Relaxed structures: I4/mmm Gd2BiO2(001) on Fd-3m MgIn2S4(100)

4 cells of Gd2BiO2(001) on 1 of MgIn2S4(100), with [100] along [011]; the film is strained by −2.0% and −2.0% in the plane and +1.2% along its normal. The learned potential PET-MAD placed the film on the substrate, for up to three pairs of terminations. DFT then relaxed up to 6 Å on each side of the interface, with the rest of the substrate held and the rest of the film rigid, and the same atoms of each slab alone.

The interface (8 Bi, 16 Gd, 14 In, 7 Mg, 16 O and 28 S atoms), relaxed in r2SCAN+rVV10:
89
Lattice="7.6116 0 0 0 7.6116 0 0 0 44.8" pbc="T T F"
S 5.643 0.516 6.557
S 2.024 3.241 7.005
In 3.841 1.773 7.329
Mg 6.57 0.063 8.695
In 1.961 3.844 9.446
S 3.935 5.583 9.447
S 7.596 5.63 9.701
S 7.507 2.088 9.809
S 3.897 1.944 9.864
In 5.653 3.881 10.061
Mg 3.842 7.392 11.103
S 1.859 3.844 12.191
In 0.074 1.936 12.393
In 0.106 5.737 12.386
S 1.84 0.024 12.473
S 5.902 3.853 12.537
S 5.882 7.595 12.467
Mg 3.806 3.806 13.744
S 0 1.8 15.016
S 0 5.811 15.016
In 1.903 0 15.089
In 5.709 0 15.089
S 3.806 1.8 15.162
S 3.806 5.811 15.162
Mg 0 3.806 16.435
S 2.006 0 17.707
S 5.606 0 17.707
In 3.806 1.903 17.78
In 3.806 5.709 17.78
S 2.006 3.806 17.853
S 5.606 3.806 17.853
Mg 0 0 19.126
S 3.806 5.412 20.313
S 3.806 1.966 20.465
In 1.805 3.706 20.491
In 5.805 3.706 20.492
S -0.001 5.623 20.533
S 7.611 1.926 20.688
Mg 3.804 7.411 21.532
In 7.609 6.08 23.035
S 1.93 3.947 23.085
S 5.679 3.947 23.086
S 2.068 0.032 23.249
S 5.54 0.032 23.249
Mg 3.805 2.261 23.24
In 0 2.282 24.095
In 3.804 5.805 24.407
S 7.61 5.784 25.492
S 3.804 2.093 25.59
Gd 1.913 0.164 26.819
Gd 5.695 0.164 26.819
Gd 1.925 3.954 26.88
Gd 5.682 3.954 26.879
O 3.804 0.13 28.01
O 7.609 0.18 27.972
O 1.876 2.045 28.036
O 5.731 2.045 28.036
O 7.609 3.939 28.027
O 1.924 5.877 28.014
O 5.683 5.877 28.014
O 3.804 3.986 28.085
Gd 7.609 5.878 29.144
Gd 3.804 2.039 29.171
Gd 7.609 2.047 29.214
Gd 3.804 5.882 29.226
Bi 1.901 0.157 31.459
Bi 5.706 0.157 31.459
Bi 1.901 3.962 31.459
Bi 5.706 3.962 31.459
Gd 3.793 2.06 33.695
Gd 7.599 2.06 33.695
Gd 3.793 5.866 33.695
Gd 7.599 5.866 33.695
O 3.796 0.157 34.794
O 7.602 0.157 34.794
O 1.893 2.059 34.795
O 5.698 2.059 34.795
O 3.796 3.963 34.794
O 7.602 3.963 34.794
O 1.893 5.865 34.795
O 5.698 5.865 34.795
Gd 1.89 0.156 35.944
Gd 5.696 0.156 35.944
Gd 1.89 3.962 35.944
Gd 5.696 3.962 35.944
Bi 3.799 2.056 38.4
Bi 7.605 2.056 38.4
Bi 3.799 5.862 38.4
Bi 7.605 5.862 38.4

The slab of Fd-3m MgIn2S4(100) alone (14 In, 7 Mg and 28 S atoms), relaxed in r2SCAN+rVV10:
49
Lattice="7.6116 0 0 0 7.6116 0 0 0 33.6" pbc="T T F"
S 5.643 0.516 6.922
S 2.024 3.241 7.369
In 3.841 1.773 7.693
Mg 6.57 0.063 9.06
In 1.961 3.844 9.811
S 3.935 5.583 9.812
S 7.596 5.63 10.066
S 3.897 1.944 10.228
S 7.507 2.088 10.174
In 5.653 3.881 10.426
Mg 3.842 7.392 11.467
S 1.859 3.844 12.556
S 1.84 0.024 12.838
In 0.074 1.936 12.757
In 0.106 5.737 12.75
S 5.882 7.595 12.832
S 5.902 3.853 12.902
Mg 3.806 3.806 14.108
S 0 1.8 15.381
S 0 5.811 15.381
In 1.903 0 15.454
In 5.709 0 15.454
S 3.806 1.8 15.527
S 3.806 5.811 15.527
Mg 0 3.806 16.799
S 2.006 0 18.072
S 5.606 0 18.072
In 3.806 1.903 18.145
In 3.806 5.709 18.145
S 2.006 3.806 18.218
S 5.606 3.806 18.218
Mg 0 0 19.49
S 7.568 2.088 20.715
S 3.818 2.069 20.769
In 1.873 3.876 20.849
S 3.786 5.645 20.766
In 5.682 3.904 20.857
S 7.577 5.662 21.041
Mg 4.014 0.035 22.14
In 7.54 1.846 23.198
S 1.864 0.09 23.391
S 1.72 3.714 23.44
S 5.783 3.785 23.546
S 5.838 0.114 23.775
In 7.577 5.769 23.797
Mg 3.729 2.832 24.593
In 2.028 0.05 25.942
S 0.556 5.856 26.239
S 3.312 1.83 26.693

The strained slab of I4/mmm Gd2BiO2(001) alone (8 Bi, 16 Gd and 16 O atoms), relaxed in r2SCAN+rVV10:
40
Lattice="7.6116 0 0 0 7.6116 0 0 0 25.6" pbc="T T F"
Gd 1.901 0.167 7.077
Gd 5.707 0.167 7.077
Gd 1.901 3.973 7.077
Gd 5.707 3.973 7.077
O 3.804 0.167 8.141
O 7.61 0.167 8.14
O 1.901 2.07 8.14
O 5.707 2.07 8.14
O 3.804 3.973 8.141
O 7.61 3.973 8.141
O 1.901 5.876 8.14
O 5.707 5.876 8.14
Gd 3.804 2.07 9.41
Gd 7.61 2.07 9.41
Gd 3.804 5.876 9.41
Gd 7.61 5.876 9.41
Bi 1.901 0.166 11.492
Bi 5.707 0.166 11.492
Bi 1.901 3.972 11.492
Bi 5.707 3.972 11.492
Gd 3.794 2.07 13.729
Gd 7.6 2.07 13.729
Gd 3.794 5.876 13.729
Gd 7.6 5.876 13.729
O 3.797 0.167 14.828
O 7.602 0.167 14.828
O 1.893 2.069 14.828
O 5.699 2.069 14.828
O 3.797 3.973 14.828
O 7.602 3.973 14.828
O 1.893 5.875 14.828
O 5.699 5.875 14.828
Gd 1.891 0.166 15.978
Gd 5.697 0.166 15.978
Gd 1.891 3.972 15.978
Gd 5.697 3.972 15.978
Bi 3.8 2.066 18.433
Bi 7.605 2.066 18.433
Bi 3.8 5.872 18.433
Bi 7.605 5.872 18.433
